Relaxed structures from a DFT study of an adlayer of acac on Si-terminated PtSi(011) (axes b < a < c)

They can include metastable forms and reference structures, such as a clean host or a free molecule. Learned potentials proposed many of the starting structures, and made any amorphous part.

A slab (C5H7O2Pt48Si48), relaxed in rev-vdW-DF2 with the first 48 atoms held:
110
Lattice="13.2958 0 0 -5.9615 11.8844 0 0 0 27.5" pbc="T T F"
Si 6.135 1.099 6
Si 12.101 1.52 6
Si 1.321 4.07 6
Si 7.286 4.491 6
Si -3.494 7.041 6
Si 2.472 7.462 6
Si 4.988 10.012 6
Si -2.342 10.433 6
Pt 3.877 0.831 6.859
Pt 8.06 2.352 6.859
Pt -0.938 3.802 6.859
Pt 3.245 5.323 6.859
Pt 7.544 6.773 6.859
Pt -1.569 8.294 6.859
Pt 2.729 9.744 6.859
Pt 6.912 11.265 6.859
Pt 10.164 0.376 7.21
Pt 1.167 1.826 7.21
Pt 5.35 3.347 7.21
Pt 9.648 4.797 7.21
Pt 0.535 6.318 7.21
Pt 4.834 7.768 7.21
Pt -4.279 9.289 7.21
Pt 0.019 10.739 7.21
Si 7.906 0.108 8.069
Si 10.422 2.658 8.069
Si 3.091 3.079 8.069
Si 5.607 5.629 8.069
Si -1.723 6.051 8.069
Si 0.793 8.601 8.069
Si 6.758 9.022 8.069
Si -4.021 11.572 8.069
Si 4.608 0.151 9.099
Si 7.124 2.701 9.099
Si -0.206 3.122 9.099
Si 2.31 5.672 9.099
Si 8.275 6.093 9.099
Si -2.505 8.643 9.099
Si 3.461 9.065 9.099
Si 5.977 11.615 9.099
Pt 0.567 0.984 9.958
Pt 4.866 2.433 9.958
Pt 9.049 3.955 9.958
Pt 0.051 5.405 9.958
Pt 4.234 6.926 9.958
Pt 8.533 8.376 9.958
Pt -0.58 9.897 9.958
Pt 3.719 11.347 9.958
Pt 6.949 0.469 10.262
Pt 11.175 1.971 10.267
Pt 2.128 3.437 10.266
Pt 6.38 4.935 10.264
Pt -2.678 6.413 10.266
Pt 1.538 7.914 10.264
Pt 5.8 9.382 10.277
Pt -3.267 10.882 10.268
Si 4.125 4.627 11.024
Si 2.839 1.294 11.12
Si 8.944 1.634 11.125
Si -1.977 4.271 11.128
Si 6.529 7.246 11.116
Si -0.694 7.584 11.121
Si 1.695 10.214 11.129
Si 7.795 10.554 11.126
Si -0.435 1.212 12.298
Si 5.55 1.617 12.285
Si 8.05 4.194 12.284
Si 0.678 4.609 12.276
Si 3.201 7.189 12.267
Si 9.2 7.596 12.288
Si -1.58 10.144 12.292
Si 4.382 10.547 12.296
Pt 10.536 0.979 13.043
Pt 5.701 3.936 13.003
Pt 10.017 5.402 13.048
Pt 0.893 6.921 13.049
Pt -3.896 9.908 13.049
Pt 1.534 2.417 13.091
Pt 2.993 4.88 13.08
Pt 5.186 8.332 13.094
Pt 0.394 11.338 13.067
Pt 3.577 0.459 13.232
Pt 7.839 1.904 13.211
Pt -1.241 3.393 13.212
Pt 7.251 6.38 13.213
Pt -1.801 7.844 13.203
Pt 2.422 9.345 13.222
Pt 6.675 10.787 13.205
Si 4.972 6.042 14.043
Si 3.808 2.79 14.066
Si 1.275 0.155 14.171
Si 9.776 3.148 14.173
Si -1.011 5.689 14.186
Si 7.497 8.66 14.176
Si 0.132 9.075 14.181
Si 2.678 11.638 14.18
O 4.682 5.857 15.719
O 3.972 2.953 15.772
H 2.883 7.84 15.867
C 3.575 5.922 16.448
H 1.653 1.889 16.61
C 3.105 3.427 16.657
C 3.127 7.293 16.8
C 2.899 4.788 16.906
H 3.955 7.851 17.268
C 2.306 2.387 17.356
H 2.249 7.298 17.454
H 2.087 4.999 17.603
H 2.972 1.602 17.747
H 1.687 2.795 18.162

A slab (C5H7O2Pt48Si48), relaxed in rev-vdW-DF2 with the first 48 atoms held:
110
Lattice="13.2958 0 0 -5.9615 11.8844 0 0 0 27.5" pbc="T T F"
Si 6.135 1.099 6
Si 12.101 1.52 6
Si 1.321 4.07 6
Si 7.286 4.491 6
Si -3.494 7.041 6
Si 2.472 7.462 6
Si 4.988 10.012 6
Si -2.342 10.433 6
Pt 3.877 0.831 6.859
Pt 8.06 2.352 6.859
Pt -0.938 3.802 6.859
Pt 3.245 5.323 6.859
Pt 7.544 6.773 6.859
Pt -1.569 8.294 6.859
Pt 2.729 9.744 6.859
Pt 6.912 11.265 6.859
Pt 10.164 0.376 7.21
Pt 1.167 1.826 7.21
Pt 5.35 3.347 7.21
Pt 9.648 4.797 7.21
Pt 0.535 6.318 7.21
Pt 4.834 7.768 7.21
Pt -4.279 9.289 7.21
Pt 0.019 10.739 7.21
Si 7.906 0.108 8.069
Si 10.422 2.658 8.069
Si 3.091 3.079 8.069
Si 5.607 5.629 8.069
Si -1.723 6.051 8.069
Si 0.793 8.601 8.069
Si 6.758 9.022 8.069
Si -4.021 11.572 8.069
Si 4.608 0.151 9.099
Si 7.124 2.701 9.099
Si -0.206 3.122 9.099
Si 2.31 5.672 9.099
Si 8.275 6.093 9.099
Si -2.505 8.643 9.099
Si 3.461 9.065 9.099
Si 5.977 11.615 9.099
Pt 0.567 0.984 9.958
Pt 4.866 2.433 9.958
Pt 9.049 3.955 9.958
Pt 0.051 5.405 9.958
Pt 4.234 6.926 9.958
Pt 8.533 8.376 9.958
Pt -0.58 9.897 9.958
Pt 3.719 11.347 9.958
Pt 6.949 0.468 10.262
Pt 11.175 1.971 10.267
Pt 2.128 3.437 10.266
Pt 6.38 4.935 10.263
Pt -2.678 6.413 10.266
Pt 1.538 7.914 10.264
Pt 5.799 9.381 10.277
Pt -3.267 10.881 10.268
Si 4.124 4.627 11.024
Si 2.839 1.294 11.119
Si 8.944 1.634 11.125
Si -1.977 4.271 11.129
Si 6.529 7.246 11.117
Si -0.693 7.583 11.121
Si 1.695 10.214 11.129
Si 7.795 10.554 11.126
Si -0.435 1.211 12.298
Si 5.551 1.616 12.284
Si 8.051 4.194 12.284
Si 0.678 4.609 12.276
Si 3.201 7.189 12.268
Si 9.2 7.596 12.288
Si -1.58 10.143 12.291
Si 4.382 10.546 12.296
Pt 10.535 0.978 13.043
Pt 5.702 3.936 13.001
Pt 10.017 5.402 13.048
Pt 0.893 6.92 13.049
Pt -3.896 9.907 13.049
Pt 1.534 2.416 13.091
Pt 2.993 4.878 13.081
Pt 5.185 8.331 13.097
Pt 0.394 11.337 13.066
Pt 3.577 0.457 13.229
Pt 7.839 1.904 13.21
Pt -1.241 3.392 13.212
Pt 7.251 6.379 13.214
Pt -1.801 7.843 13.203
Pt 2.422 9.345 13.222
Pt 6.675 10.786 13.205
Si 4.972 6.04 14.045
Si 3.809 2.788 14.062
Si 1.276 0.154 14.172
Si 9.776 3.147 14.173
Si -1.011 5.688 14.186
Si 7.497 8.659 14.177
Si 0.132 9.074 14.181
Si 2.678 11.637 14.179
O 4.682 5.845 15.721
O 3.982 2.938 15.767
H 2.875 7.817 15.86
C 3.572 5.903 16.447
H 1.678 1.86 16.627
C 3.123 3.404 16.664
C 3.111 7.27 16.795
C 2.908 4.763 16.913
H 3.93 7.832 17.274
C 2.338 2.357 17.368
H 2.225 7.268 17.439
H 2.098 4.97 17.614
H 3.013 1.573 17.747
H 1.727 2.758 18.184

A slab (C5H7O2Pt48Si48), relaxed in rev-vdW-DF2 with the first 48 atoms held:
110
Lattice="13.2958 0 0 -5.9615 11.8844 0 0 0 27.5" pbc="T T F"
Si 6.135 1.099 6
Si 12.101 1.52 6
Si 1.321 4.07 6
Si 7.286 4.491 6
Si -3.494 7.041 6
Si 2.472 7.462 6
Si 4.988 10.012 6
Si -2.342 10.433 6
Pt 3.877 0.831 6.859
Pt 8.06 2.352 6.859
Pt -0.938 3.802 6.859
Pt 3.245 5.323 6.859
Pt 7.544 6.773 6.859
Pt -1.569 8.294 6.859
Pt 2.729 9.744 6.859
Pt 6.912 11.265 6.859
Pt 10.164 0.376 7.21
Pt 1.167 1.826 7.21
Pt 5.35 3.347 7.21
Pt 9.648 4.797 7.21
Pt 0.535 6.318 7.21
Pt 4.834 7.768 7.21
Pt -4.279 9.289 7.21
Pt 0.019 10.739 7.21
Si 7.906 0.108 8.069
Si 10.422 2.658 8.069
Si 3.091 3.079 8.069
Si 5.607 5.629 8.069
Si -1.723 6.051 8.069
Si 0.793 8.601 8.069
Si 6.758 9.022 8.069
Si -4.021 11.572 8.069
Si 4.608 0.151 9.099
Si 7.124 2.701 9.099
Si -0.206 3.122 9.099
Si 2.31 5.672 9.099
Si 8.275 6.093 9.099
Si -2.505 8.643 9.099
Si 3.461 9.065 9.099
Si 5.977 11.615 9.099
Pt 0.567 0.984 9.958
Pt 4.866 2.433 9.958
Pt 9.049 3.955 9.958
Pt 0.051 5.405 9.958
Pt 4.234 6.926 9.958
Pt 8.533 8.376 9.958
Pt -0.58 9.897 9.958
Pt 3.719 11.347 9.958
Pt 6.951 0.471 10.267
Pt 11.174 1.959 10.271
Pt 2.141 3.438 10.262
Pt 6.357 4.937 10.266
Pt -2.688 6.428 10.254
Pt 1.549 7.904 10.279
Pt 5.804 9.388 10.266
Pt -3.271 10.881 10.267
Si -1.949 4.273 11.033
Si 2.845 1.296 11.122
Si 8.939 1.632 11.115
Si 4.125 4.61 11.128
Si 6.502 7.243 11.128
Si -0.687 7.593 11.111
Si 1.698 10.214 11.126
Si 7.795 10.548 11.128
Si -0.433 1.194 12.28
Si 5.527 1.655 12.29
Si 8.006 4.202 12.283
Si 0.749 4.602 12.273
Si 3.214 7.166 12.298
Si 9.183 7.595 12.28
Si -1.582 10.148 12.284
Si 4.369 10.559 12.298
Pt 1.543 2.418 13.048
Pt 10.015 5.383 12.975
Pt 5.202 8.375 13.042
Pt 0.394 11.361 13.046
Pt 10.523 0.973 13.105
Pt -1.22 3.392 13.108
Pt 5.713 3.954 13.076
Pt 0.872 6.886 13.107
Pt -3.908 9.892 13.051
Pt 3.575 0.424 13.204
Pt 7.85 1.915 13.219
Pt 3.024 4.875 13.217
Pt 7.237 6.376 13.216
Pt -1.8 7.857 13.193
Pt 2.404 9.323 13.208
Pt 6.681 10.813 13.211
Si 9.838 3.16 14.054
Si -1.077 5.663 14.055
Si 1.293 0.163 14.176
Si 3.802 2.707 14.183
Si 4.953 6.137 14.182
Si 7.479 8.664 14.183
Si 0.127 9.104 14.17
Si 2.653 11.616 14.17
O 9.857 3.477 15.737
O -1.177 5.429 15.756
H 7.287 4.08 15.946
C 9.31 4.432 16.476
H -1.288 7.986 16.584
C -1.978 5.989 16.654
C 7.895 4.191 16.865
C 10.017 5.552 16.923
C -1.408 7.178 17.336
H 7.814 3.232 17.402
H 7.48 5 17.477
H 9.47 6.176 17.63
H -0.394 6.951 17.701
H -2.035 7.54 18.157

A slab (C5H7O2Pt48Si48), relaxed in rev-vdW-DF2 with the first 48 atoms held:
110
Lattice="13.2958 0 0 -5.9615 11.8844 0 0 0 27.5" pbc="T T F"
Si 6.135 1.099 6
Si 12.101 1.52 6
Si 1.321 4.07 6
Si 7.286 4.491 6
Si -3.494 7.041 6
Si 2.472 7.462 6
Si 4.988 10.012 6
Si -2.342 10.433 6
Pt 3.877 0.831 6.859
Pt 8.06 2.352 6.859
Pt -0.938 3.802 6.859
Pt 3.245 5.323 6.859
Pt 7.544 6.773 6.859
Pt -1.569 8.294 6.859
Pt 2.729 9.744 6.859
Pt 6.912 11.265 6.859
Pt 10.164 0.376 7.21
Pt 1.167 1.826 7.21
Pt 5.35 3.347 7.21
Pt 9.648 4.797 7.21
Pt 0.535 6.318 7.21
Pt 4.834 7.768 7.21
Pt -4.279 9.289 7.21
Pt 0.019 10.739 7.21
Si 7.906 0.108 8.069
Si 10.422 2.658 8.069
Si 3.091 3.079 8.069
Si 5.607 5.629 8.069
Si -1.723 6.051 8.069
Si 0.793 8.601 8.069
Si 6.758 9.022 8.069
Si -4.021 11.572 8.069
Si 4.608 0.151 9.099
Si 7.124 2.701 9.099
Si -0.206 3.122 9.099
Si 2.31 5.672 9.099
Si 8.275 6.093 9.099
Si -2.505 8.643 9.099
Si 3.461 9.065 9.099
Si 5.977 11.615 9.099
Pt 0.567 0.984 9.958
Pt 4.866 2.433 9.958
Pt 9.049 3.955 9.958
Pt 0.051 5.405 9.958
Pt 4.234 6.926 9.958
Pt 8.533 8.376 9.958
Pt -0.58 9.897 9.958
Pt 3.719 11.347 9.958
Pt 6.352 4.937 10.243
Pt 6.951 0.47 10.265
Pt 11.184 1.962 10.286
Pt 2.13 3.444 10.263
Pt -2.672 6.414 10.26
Pt 1.543 7.908 10.259
Pt 5.789 9.395 10.281
Pt -3.277 10.885 10.265
Si 2.837 1.303 11.123
Si 8.953 1.621 11.102
Si -1.946 4.268 11.115
Si 4.1 4.623 11.095
Si 6.514 7.256 11.079
Si -0.684 7.583 11.123
Si 1.701 10.21 11.127
Si 7.788 10.557 11.132
Si 8.028 4.191 12.241
Si -0.478 1.24 12.302
Si 5.502 1.62 12.273
Si 0.704 4.628 12.297
Si 3.213 7.182 12.295
Si 9.215 7.614 12.267
Si -1.586 10.134 12.291
Si 4.375 10.573 12.322
Pt 1.516 2.446 13.036
Pt 5.701 3.934 12.98
Pt 10.012 5.397 13.015
Pt -3.911 9.911 13.046
Pt 0.39 11.339 13.039
Pt 7.274 6.379 13.129
Pt 0.91 6.925 13.061
Pt 5.202 8.339 13.101
Pt 3.558 0.423 13.202
Pt 10.499 1.002 13.15
Pt 7.818 1.899 13.166
Pt -1.251 3.423 13.239
Pt 3.04 4.88 13.232
Pt -1.796 7.834 13.202
Pt 2.425 9.346 13.218
Pt 6.666 10.824 13.212
Si 9.73 3.195 14.099
Si 5.03 6.052 14.084
Si 1.278 0.186 14.162
Si 3.786 2.703 14.165
Si -1.004 5.7 14.179
Si 7.5 8.664 14.155
Si 0.138 9.087 14.183
Si 2.64 11.633 14.181
H 6.845 4.026 15.324
O 9.263 3.514 15.737
O 5.263 5.983 15.824
C 7.289 4.758 16.006
C 8.648 4.591 16.251
C 6.421 5.777 16.442
H 10.573 5.405 16.632
H 9.235 6.571 16.869
C 9.542 5.524 16.994
H 6.995 7.661 17.229
C 6.632 6.684 17.602
H 9.54 5.286 18.072
H 5.663 6.872 18.085
H 7.347 6.291 18.331

A slab (C5H7O2Pt48Si48), relaxed in rev-vdW-DF2 with the first 48 atoms held:
110
Lattice="13.2958 0 0 -5.9615 11.8844 0 0 0 27.5" pbc="T T F"
Si 6.135 1.099 6
Si 12.101 1.52 6
Si 1.321 4.07 6
Si 7.286 4.491 6
Si -3.494 7.041 6
Si 2.472 7.462 6
Si 4.988 10.012 6
Si -2.342 10.433 6
Pt 3.877 0.831 6.859
Pt 8.06 2.352 6.859
Pt -0.938 3.802 6.859
Pt 3.245 5.323 6.859
Pt 7.544 6.773 6.859
Pt -1.569 8.294 6.859
Pt 2.729 9.744 6.859
Pt 6.912 11.265 6.859
Pt 10.164 0.376 7.21
Pt 1.167 1.826 7.21
Pt 5.35 3.347 7.21
Pt 9.648 4.797 7.21
Pt 0.535 6.318 7.21
Pt 4.834 7.768 7.21
Pt -4.279 9.289 7.21
Pt 0.019 10.739 7.21
Si 7.906 0.108 8.069
Si 10.422 2.658 8.069
Si 3.091 3.079 8.069
Si 5.607 5.629 8.069
Si -1.723 6.051 8.069
Si 0.793 8.601 8.069
Si 6.758 9.022 8.069
Si -4.021 11.572 8.069
Si 4.608 0.151 9.099
Si 7.124 2.701 9.099
Si -0.206 3.122 9.099
Si 2.31 5.672 9.099
Si 8.275 6.093 9.099
Si -2.505 8.643 9.099
Si 3.461 9.065 9.099
Si 5.977 11.615 9.099
Pt 0.567 0.984 9.958
Pt 4.866 2.433 9.958
Pt 9.049 3.955 9.958
Pt 0.051 5.405 9.958
Pt 4.234 6.926 9.958
Pt 8.533 8.376 9.958
Pt -0.58 9.897 9.958
Pt 3.719 11.347 9.958
Pt 6.944 0.474 10.278
Pt 11.175 1.968 10.258
Pt 2.138 3.444 10.268
Pt 6.358 4.939 10.266
Pt -2.68 6.412 10.262
Pt 1.552 7.906 10.271
Pt 5.806 9.381 10.265
Pt -3.269 10.881 10.262
Si 2.844 1.3 11.13
Si 8.934 1.662 11.11
Si -1.967 4.271 11.12
Si 4.128 4.609 11.128
Si 6.508 7.239 11.122
Si -0.688 7.574 11.09
Si 1.719 10.212 11.073
Si 7.797 10.551 11.124
Si -0.419 1.219 12.287
Si 5.537 1.633 12.289
Si 8.041 4.199 12.286
Si 0.713 4.611 12.293
Si 3.229 7.16 12.289
Si 9.176 7.591 12.282
Si -1.604 10.148 12.285
Si 4.409 10.547 12.275
Pt 10.536 0.981 13.018
Pt 1.55 2.429 13.049
Pt 5.72 3.943 13.044
Pt 10.015 5.405 13.036
Pt 0.9 6.914 13.079
Pt 5.199 8.369 13.058
Pt -3.908 9.892 13.059
Pt 0.401 11.309 13.066
Pt 3.583 0.428 13.218
Pt 7.839 1.912 13.221
Pt -1.244 3.387 13.198
Pt 3.017 4.878 13.211
Pt 7.231 6.366 13.204
Pt -1.799 7.823 13.175
Pt 2.434 9.36 13.181
Pt 6.697 10.81 13.212
Si 0.129 9.035 14.054
Si 2.692 11.671 14.076
Si 1.3 0.176 14.18
Si 3.823 2.724 14.172
Si 9.777 3.152 14.161
Si -1.012 5.669 14.167
Si 4.956 6.108 14.187
Si 7.482 8.648 14.181
O -0.091 9.228 15.769
O 3.157 11.569 15.75
H 5.913 0.04 15.868
H 5.279 9.948 16.037
C 0.823 10.037 16.321
C 3.248 10.414 16.423
C 2.138 9.578 16.48
H 2.296 8.501 16.593
C 0.313 11.36 16.75
C 4.602 10.067 16.905
H 7.02 0.067 17.29
H -0.574 11.192 17.384
H 4.605 9.147 17.501
H 5.011 10.9 17.5

A slab (C10H14O4Pt48Si48), relaxed in rev-vdW-DF2 with the first 48 atoms held:
124
Lattice="13.2958 0 0 -5.9615 11.8844 0 0 0 27.5" pbc="T T F"
Si 6.135 1.099 6
Si 12.101 1.52 6
Si 1.321 4.07 6
Si 7.286 4.491 6
Si -3.494 7.041 6
Si 2.472 7.462 6
Si 4.988 10.012 6
Si -2.342 10.433 6
Pt 3.877 0.831 6.859
Pt 8.06 2.352 6.859
Pt -0.938 3.802 6.859
Pt 3.245 5.323 6.859
Pt 7.544 6.773 6.859
Pt -1.569 8.294 6.859
Pt 2.729 9.744 6.859
Pt 6.912 11.265 6.859
Pt 10.164 0.376 7.21
Pt 1.167 1.826 7.21
Pt 5.35 3.347 7.21
Pt 9.648 4.797 7.21
Pt 0.535 6.318 7.21
Pt 4.834 7.768 7.21
Pt -4.279 9.289 7.21
Pt 0.019 10.739 7.21
Si 7.906 0.108 8.069
Si 10.422 2.658 8.069
Si 3.091 3.079 8.069
Si 5.607 5.629 8.069
Si -1.723 6.051 8.069
Si 0.793 8.601 8.069
Si 6.758 9.022 8.069
Si -4.021 11.572 8.069
Si 4.608 0.151 9.099
Si 7.124 2.701 9.099
Si -0.206 3.122 9.099
Si 2.31 5.672 9.099
Si 8.275 6.093 9.099
Si -2.505 8.643 9.099
Si 3.461 9.065 9.099
Si 5.977 11.615 9.099
Pt 0.567 0.984 9.958
Pt 4.866 2.433 9.958
Pt 9.049 3.955 9.958
Pt 0.051 5.405 9.958
Pt 4.234 6.926 9.958
Pt 8.533 8.376 9.958
Pt -0.58 9.897 9.958
Pt 3.719 11.347 9.958
Pt 6.939 0.486 10.256
Pt 11.174 1.958 10.279
Pt 2.136 3.442 10.266
Pt 6.356 4.928 10.276
Pt -2.677 6.405 10.262
Pt 1.54 7.899 10.273
Pt 5.798 9.391 10.253
Pt -3.268 10.87 10.28
Si 6.535 7.238 11.04
Si 1.709 10.217 11.042
Si 2.834 1.3 11.135
Si 8.94 1.646 11.117
Si -1.97 4.266 11.127
Si 4.123 4.594 11.122
Si -0.697 7.574 11.119
Si 7.793 10.564 11.113
Si -0.456 1.231 12.294
Si 5.495 1.654 12.295
Si 8.045 4.172 12.275
Si 0.692 4.624 12.3
Si 3.198 7.131 12.271
Si 9.22 7.58 12.277
Si -1.641 10.14 12.3
Si 4.394 10.554 12.265
Pt 1.526 2.449 13.041
Pt 10.018 5.402 13.048
Pt 5.199 8.341 12.974
Pt 0.375 11.328 12.978
Pt 10.497 0.941 13.116
Pt 5.707 3.94 13.115
Pt 7.257 6.36 13.126
Pt 0.888 6.915 13.122
Pt 2.443 9.333 13.121
Pt -3.951 9.852 13.142
Pt 3.539 0.413 13.227
Pt 7.815 1.907 13.199
Pt -1.267 3.377 13.213
Pt 3.024 4.875 13.226
Pt -1.782 7.851 13.232
Pt 6.68 10.824 13.199
Si 5.014 6.119 14.067
Si 7.388 8.626 14.075
Si 0.202 9.11 14.059
Si 2.582 11.603 14.073
Si 1.259 0.211 14.188
Si 3.793 2.703 14.193
Si 9.748 3.151 14.178
Si -1.028 5.662 14.194
O 4.985 6.466 15.747
H 2.408 7.071 15.823
O 7.261 8.426 15.784
O 0.208 9.402 15.75
O 2.484 11.354 15.781
H -2.369 10.002 15.939
C 4.408 7.459 16.417
H 8.28 2.072 16.492
C -0.348 10.37 16.474
H 7.127 11.012 16.517
C 7.608 0.066 16.635
C 6.413 9.019 16.622
C 2.978 7.242 16.758
C 5.099 8.599 16.84
C -1.763 10.122 16.86
C 0.346 11.508 16.893
C 8.146 1.294 17.274
H 2.537 8.091 17.294
C 6.954 10.232 17.289
H 2.868 6.319 17.352
H -1.844 9.166 17.404
H 4.518 9.259 17.486
H -2.184 10.936 17.463
H 5.742 0.269 17.567
H 9.152 1.103 17.68
H 7.941 10.013 17.726
H 7.49 1.687 18.059
H 6.282 10.629 18.058

A slab (C10H14O4Pt48Si48), relaxed in rev-vdW-DF2 with the first 48 atoms held:
124
Lattice="13.2958 0 0 -5.9615 11.8844 0 0 0 27.5" pbc="T T F"
Si 6.135 1.099 6
Si 12.101 1.52 6
Si 1.321 4.07 6
Si 7.286 4.491 6
Si -3.494 7.041 6
Si 2.472 7.462 6
Si 4.988 10.012 6
Si -2.342 10.433 6
Pt 3.877 0.831 6.859
Pt 8.06 2.352 6.859
Pt -0.938 3.802 6.859
Pt 3.245 5.323 6.859
Pt 7.544 6.773 6.859
Pt -1.569 8.294 6.859
Pt 2.729 9.744 6.859
Pt 6.912 11.265 6.859
Pt 10.164 0.376 7.21
Pt 1.167 1.826 7.21
Pt 5.35 3.347 7.21
Pt 9.648 4.797 7.21
Pt 0.535 6.318 7.21
Pt 4.834 7.768 7.21
Pt -4.279 9.289 7.21
Pt 0.019 10.739 7.21
Si 7.906 0.108 8.069
Si 10.422 2.658 8.069
Si 3.091 3.079 8.069
Si 5.607 5.629 8.069
Si -1.723 6.051 8.069
Si 0.793 8.601 8.069
Si 6.758 9.022 8.069
Si -4.021 11.572 8.069
Si 4.608 0.151 9.099
Si 7.124 2.701 9.099
Si -0.206 3.122 9.099
Si 2.31 5.672 9.099
Si 8.275 6.093 9.099
Si -2.505 8.643 9.099
Si 3.461 9.065 9.099
Si 5.977 11.615 9.099
Pt 0.567 0.984 9.958
Pt 4.866 2.433 9.958
Pt 9.049 3.955 9.958
Pt 0.051 5.405 9.958
Pt 4.234 6.926 9.958
Pt 8.533 8.376 9.958
Pt -0.58 9.897 9.958
Pt 3.719 11.347 9.958
Pt 6.947 0.468 10.265
Pt 11.164 1.96 10.271
Pt 2.133 3.433 10.272
Pt 6.356 4.935 10.269
Pt -2.69 6.422 10.254
Pt 1.549 7.904 10.283
Pt 5.795 9.38 10.265
Pt -3.253 10.874 10.268
Si -1.947 4.271 11.044
Si 7.79 10.564 11.03
Si 2.859 1.3 11.119
Si 8.928 1.632 11.112
Si 4.122 4.611 11.134
Si 6.495 7.235 11.132
Si -0.683 7.585 11.114
Si 1.688 10.213 11.133
Si -0.466 1.213 12.256
Si 5.518 1.662 12.29
Si 8 4.205 12.283
Si 0.74 4.591 12.284
Si 3.213 7.15 12.314
Si 9.19 7.569 12.278
Si -1.583 10.143 12.281
Si 4.321 10.552 12.29
Pt 10.008 5.377 12.984
Pt -3.932 9.875 13.015
Pt 0.379 11.364 13.046
Pt 10.504 0.97 13.105
Pt 1.515 2.38 13.094
Pt -1.228 3.394 13.137
Pt 5.717 3.961 13.078
Pt 0.868 6.876 13.115
Pt 5.19 8.366 13.082
Pt 6.646 10.817 13.084
Pt 3.574 0.43 13.219
Pt 7.834 1.912 13.213
Pt 3.009 4.844 13.223
Pt -1.805 7.852 13.192
Pt 2.393 9.311 13.218
Pt 7.233 6.401 13.253
Si 1.294 0.091 14.052
Si 9.819 3.145 14.055
Si -1.087 5.669 14.083
Si 7.464 8.735 14.085
Si 3.81 2.703 14.201
Si 4.931 6.117 14.195
Si 0.12 9.108 14.173
Si 2.633 11.612 14.192
O 9.808 3.432 15.747
O -4.972 11.831 15.73
H -0.8 1.939 15.795
O -1.265 5.452 15.79
O 7.614 8.902 15.801
H 7.211 3.953 15.931
C 13.145 0.016 16.414
H -1.594 8.077 16.373
C 9.22 4.388 16.461
H 5.256 7.848 16.523
C -2.141 6.045 16.602
C 6.694 9.404 16.627
C -0.607 1.391 16.74
C 6.482 10.769 16.842
C 7.814 4.095 16.85
C 9.87 5.559 16.86
C -1.678 7.328 17.19
H 11.775 1.403 17.345
H 0.198 1.946 17.251
C 5.848 8.381 17.297
H 7.764 3.137 17.395
H 7.367 4.892 17.454
H 9.275 6.2 17.513
H 5.632 10.991 17.49
H -0.663 7.217 17.601
H 6.484 7.617 17.772
H -2.36 7.715 17.956
H 5.165 8.812 18.038

A slab (C10H14O4Pt48Si48), relaxed in rev-vdW-DF2 with the first 48 atoms held:
124
Lattice="13.2958 0 0 -5.9615 11.8844 0 0 0 27.5" pbc="T T F"
Si 6.135 1.099 6
Si 12.101 1.52 6
Si 1.321 4.07 6
Si 7.286 4.491 6
Si -3.494 7.041 6
Si 2.472 7.462 6
Si 4.988 10.012 6
Si -2.342 10.433 6
Pt 3.877 0.831 6.859
Pt 8.06 2.352 6.859
Pt -0.938 3.802 6.859
Pt 3.245 5.323 6.859
Pt 7.544 6.773 6.859
Pt -1.569 8.294 6.859
Pt 2.729 9.744 6.859
Pt 6.912 11.265 6.859
Pt 10.164 0.376 7.21
Pt 1.167 1.826 7.21
Pt 5.35 3.347 7.21
Pt 9.648 4.797 7.21
Pt 0.535 6.318 7.21
Pt 4.834 7.768 7.21
Pt -4.279 9.289 7.21
Pt 0.019 10.739 7.21
Si 7.906 0.108 8.069
Si 10.422 2.658 8.069
Si 3.091 3.079 8.069
Si 5.607 5.629 8.069
Si -1.723 6.051 8.069
Si 0.793 8.601 8.069
Si 6.758 9.022 8.069
Si -4.021 11.572 8.069
Si 4.608 0.151 9.099
Si 7.124 2.701 9.099
Si -0.206 3.122 9.099
Si 2.31 5.672 9.099
Si 8.275 6.093 9.099
Si -2.505 8.643 9.099
Si 3.461 9.065 9.099
Si 5.977 11.615 9.099
Pt 0.567 0.984 9.958
Pt 4.866 2.433 9.958
Pt 9.049 3.955 9.958
Pt 0.051 5.405 9.958
Pt 4.234 6.926 9.958
Pt 8.533 8.376 9.958
Pt -0.58 9.897 9.958
Pt 3.719 11.347 9.958
Pt 6.939 0.482 10.254
Pt 11.17 1.961 10.277
Pt 2.13 3.441 10.276
Pt 6.359 4.936 10.269
Pt -2.681 6.407 10.263
Pt 1.545 7.903 10.274
Pt 5.8 9.37 10.266
Pt -3.254 10.875 10.267
Si 1.714 10.214 11.043
Si 7.787 10.569 11.03
Si 2.851 1.306 11.123
Si 8.935 1.651 11.112
Si -1.973 4.269 11.136
Si 4.127 4.605 11.133
Si 6.507 7.228 11.123
Si -0.688 7.565 11.121
Si -0.488 1.242 12.28
Si 5.514 1.659 12.282
Si 8.049 4.203 12.288
Si 0.694 4.607 12.309
Si 3.239 7.119 12.294
Si 9.213 7.563 12.283
Si -1.609 10.134 12.28
Si 4.375 10.531 12.258
Pt -3.931 9.876 13.023
Pt 0.382 11.326 12.977
Pt 10.487 0.935 13.115
Pt 1.503 2.392 13.088
Pt 5.734 3.959 13.052
Pt 10.018 5.407 13.068
Pt 0.898 6.911 13.105
Pt 5.206 8.343 13.095
Pt 2.446 9.322 13.122
Pt 6.663 10.818 13.098
Pt 3.575 0.436 13.223
Pt 7.819 1.907 13.193
Pt -1.274 3.383 13.234
Pt 2.996 4.835 13.214
Pt 7.247 6.393 13.237
Pt -1.779 7.85 13.227
Si 1.299 0.111 14.052
Si 7.47 8.718 14.078
Si 0.21 9.101 14.062
Si 2.579 11.596 14.073
Si 3.825 2.716 14.196
Si 9.737 3.146 14.196
Si -1.006 5.677 14.194
Si 4.94 6.08 14.181
O 0.192 9.427 15.746
O -4.928 11.813 15.738
O 7.65 8.893 15.786
O 2.486 11.383 15.784
H -0.792 1.904 15.879
H -2.381 10.021 15.863
C -0.372 10.415 16.434
H 5.275 7.857 16.517
C 7.248 11.873 16.458
C 7.605 0.08 16.638
H 8.362 2.062 16.567
C 6.747 9.376 16.641
C -0.531 1.361 16.81
C -1.8 10.195 16.79
C 6.555 10.739 16.89
C 0.331 11.545 16.864
C 8.16 1.276 17.325
H 0.298 1.926 17.266
C 5.901 8.344 17.294
H -2.236 11.041 17.332
H -1.899 9.273 17.387
H 5.723 0.313 17.528
H 11.894 1.365 17.476
H 5.724 10.954 17.565
H 6.534 7.547 17.714
H 9.136 1.032 17.776
H 7.487 1.677 18.091
H 5.249 8.759 18.071
